Relaxed surfaces of In3Al7Sb10 (C222)

Miller indices refer to the conventional cell with roughly a = 6.3 Å, b = 31.3 Å, c = 6.3 Å. A slab's termination, or an adsorbate's site, needn't be the most stable one. Unless it was free, the lattice is the bulk crystal's, which may come from another functional.

A (150) slab (21 Al, 9 In and 30 Sb atoms), relaxed in r2SCAN+rVV10 with the first 20 atoms held:
60
Lattice="6.2638 0 0 0 22.1293 0 0 0 25.5984" pbc="T T F"
In 3.132 6.6 11.639
Sb 4.635 17.72 11.596
Al 3.132 2.19 11.655
Sb 4.759 4.311 11.678
Sb 4.806 8.85 11.676
In 3.132 11.1 11.713
Sb 4.759 13.389 11.675
Al 3.132 15.51 11.698
Al 3.132 19.915 11.676
Sb 4.635 22.109 11.757
Sb 1.504 2.211 13.776
Al 0 4.41 13.876
Sb 1.457 6.635 13.889
Al 0 8.861 13.902
Al 0 13.278 13.893
Sb 1.629 15.407 13.908
In 0 17.7 13.889
Sb 1.629 19.993 13.871
Al 0 22.122 13.886
Sb 1.504 11.06 14.003
Sb 4.752 0.025 6.9
Sb 4.901 8.694 7.029
Sb 5.021 13.304 6.979
Sb 5.007 17.869 7.021
Sb 4.891 4.388 7.077
In 3.564 11.041 7.744
Al 3.583 2.214 7.783
Al 3.58 6.555 7.829
In 3.597 15.573 7.771
Al 3.604 19.963 7.808
In 6.18 0.002 9.371
Al 6.213 4.412 9.407
Sb 1.453 6.631 9.371
Al 6.191 8.831 9.37
Al 6.189 13.308 9.39
Al 6.222 17.71 9.407
Sb 1.58 2.286 9.477
Sb 1.389 11.072 9.48
Sb 1.58 19.847 9.504
Sb 1.47 15.492 9.588
Sb 4.583 13.293 15.997
Sb 4.75 4.4 16.074
Sb 4.706 8.946 16.076
Al 3.086 19.907 16.143
Sb 4.727 22.023 16.072
In 3.042 2.156 16.162
In 3.057 6.655 16.237
Al 3.08 11.077 16.193
Al 3.065 15.493 16.185
Sb 4.587 17.691 16.163
Al 0.453 17.753 17.714
Al 0.463 0.003 17.777
Al 0.443 4.393 17.834
Al 0.468 8.814 17.783
In 0.455 13.254 17.805
Sb 1.783 15.612 18.535
Sb 1.755 19.934 18.469
Sb 1.848 10.939 18.572
Sb 1.661 2.19 18.658
Sb 1.616 6.608 18.696

A (101) slab (35 Al, 15 In and 50 Sb atoms), relaxed in r2SCAN+rVV10:
100
Lattice="8.8567 0 0 0 31.2837 0 0 0 23.3989" pbc="T T F"
Sb 0.002 4.62 6.869
Sb 8.764 23.518 6.867
Sb 4.434 29.732 6.886
Sb 4.423 4.695 7.081
Sb 8.752 11.093 7.068
Sb 4.531 11.155 7.051
Sb 0.097 17.34 7.05
Sb 4.329 17.364 7.073
Sb 4.522 23.645 7.058
Sb 8.853 29.781 7.078
In 2.216 22.224 7.749
Al 2.188 3.431 7.785
Al 6.666 3.438 7.791
In 2.235 9.761 7.79
Al 6.617 9.766 7.845
In 6.638 15.987 7.81
Al 6.644 22.263 7.801
Al 2.242 28.538 7.788
Al 6.615 28.523 7.801
Al 2.216 16.01 7.857
In 0.002 5.991 9.37
Al 4.428 6.033 9.402
Sb 6.565 7.637 9.392
Al 4.429 12.357 9.444
Al 8.854 12.359 9.429
Sb 2.214 13.884 9.409
Al 0.002 18.613 9.407
Al 4.423 18.633 9.432
Sb 6.649 20.145 9.377
Al 4.431 24.915 9.407
In 8.854 24.894 9.36
Al 0.003 31.111 9.401
In 4.424 31.092 9.392
Sb 2.126 1.443 9.514
Sb 6.729 1.434 9.506
Sb 2.301 26.526 9.49
Sb 6.556 26.526 9.525
Sb 2.292 7.621 9.566
Sb 6.641 13.866 9.614
Sb 2.203 20.135 9.596
Sb 4.444 4.493 11.611
Sb 4.35 23.394 11.627
Sb 0.007 29.573 11.608
Al 2.213 2.983 11.699
Al 6.642 2.953 11.699
Al 2.213 9.234 11.699
In 6.642 9.274 11.699
Sb 0.102 10.892 11.687
Sb 4.325 10.892 11.712
Al 6.642 15.54 11.699
In 2.213 15.553 11.699
Sb 4.524 17.182 11.705
Sb 8.76 17.182 11.694
Al 2.213 21.786 11.699
In 6.642 21.759 11.699
Al 2.213 28.035 11.699
Al 6.642 28.068 11.699
Sb 8.84 4.493 11.788
Sb 0.077 23.394 11.772
Sb 4.42 29.573 11.791
Sb 2.135 7.621 13.833
Sb 6.642 13.866 13.785
Sb 2.224 20.135 13.803
Sb 2.301 1.443 13.885
Sb 6.554 1.434 13.893
Sb 2.126 26.526 13.908
Sb 6.728 26.526 13.874
In 4.425 5.991 14.029
Al 8.855 6.033 13.997
Sb 6.718 7.637 14.006
Al 4.43 12.359 13.97
Al 8.854 12.357 13.955
Sb 2.213 13.884 13.99
Al 0.004 18.633 13.967
Al 4.424 18.613 13.992
Sb 6.634 20.145 14.022
In 4.429 24.894 14.039
Al 8.853 24.915 13.992
In 0.003 31.092 14.006
Al 4.424 31.111 13.998
Al 2.211 16.01 15.542
Al 2.239 3.431 15.614
Al 6.618 3.438 15.608
In 2.192 9.761 15.609
Al 6.666 9.766 15.554
In 6.646 15.987 15.589
Al 6.639 22.263 15.598
Al 2.185 28.538 15.611
Al 6.668 28.523 15.598
In 2.211 22.224 15.65
Sb 0.003 4.695 16.318
Sb 4.531 11.093 16.331
Sb 8.752 11.155 16.348
Sb 4.33 17.34 16.349
Sb 0.098 17.364 16.326
Sb 8.762 23.645 16.341
Sb 4.431 29.781 16.321
Sb 4.425 4.62 16.53
Sb 4.519 23.518 16.532
Sb 8.849 29.732 16.513
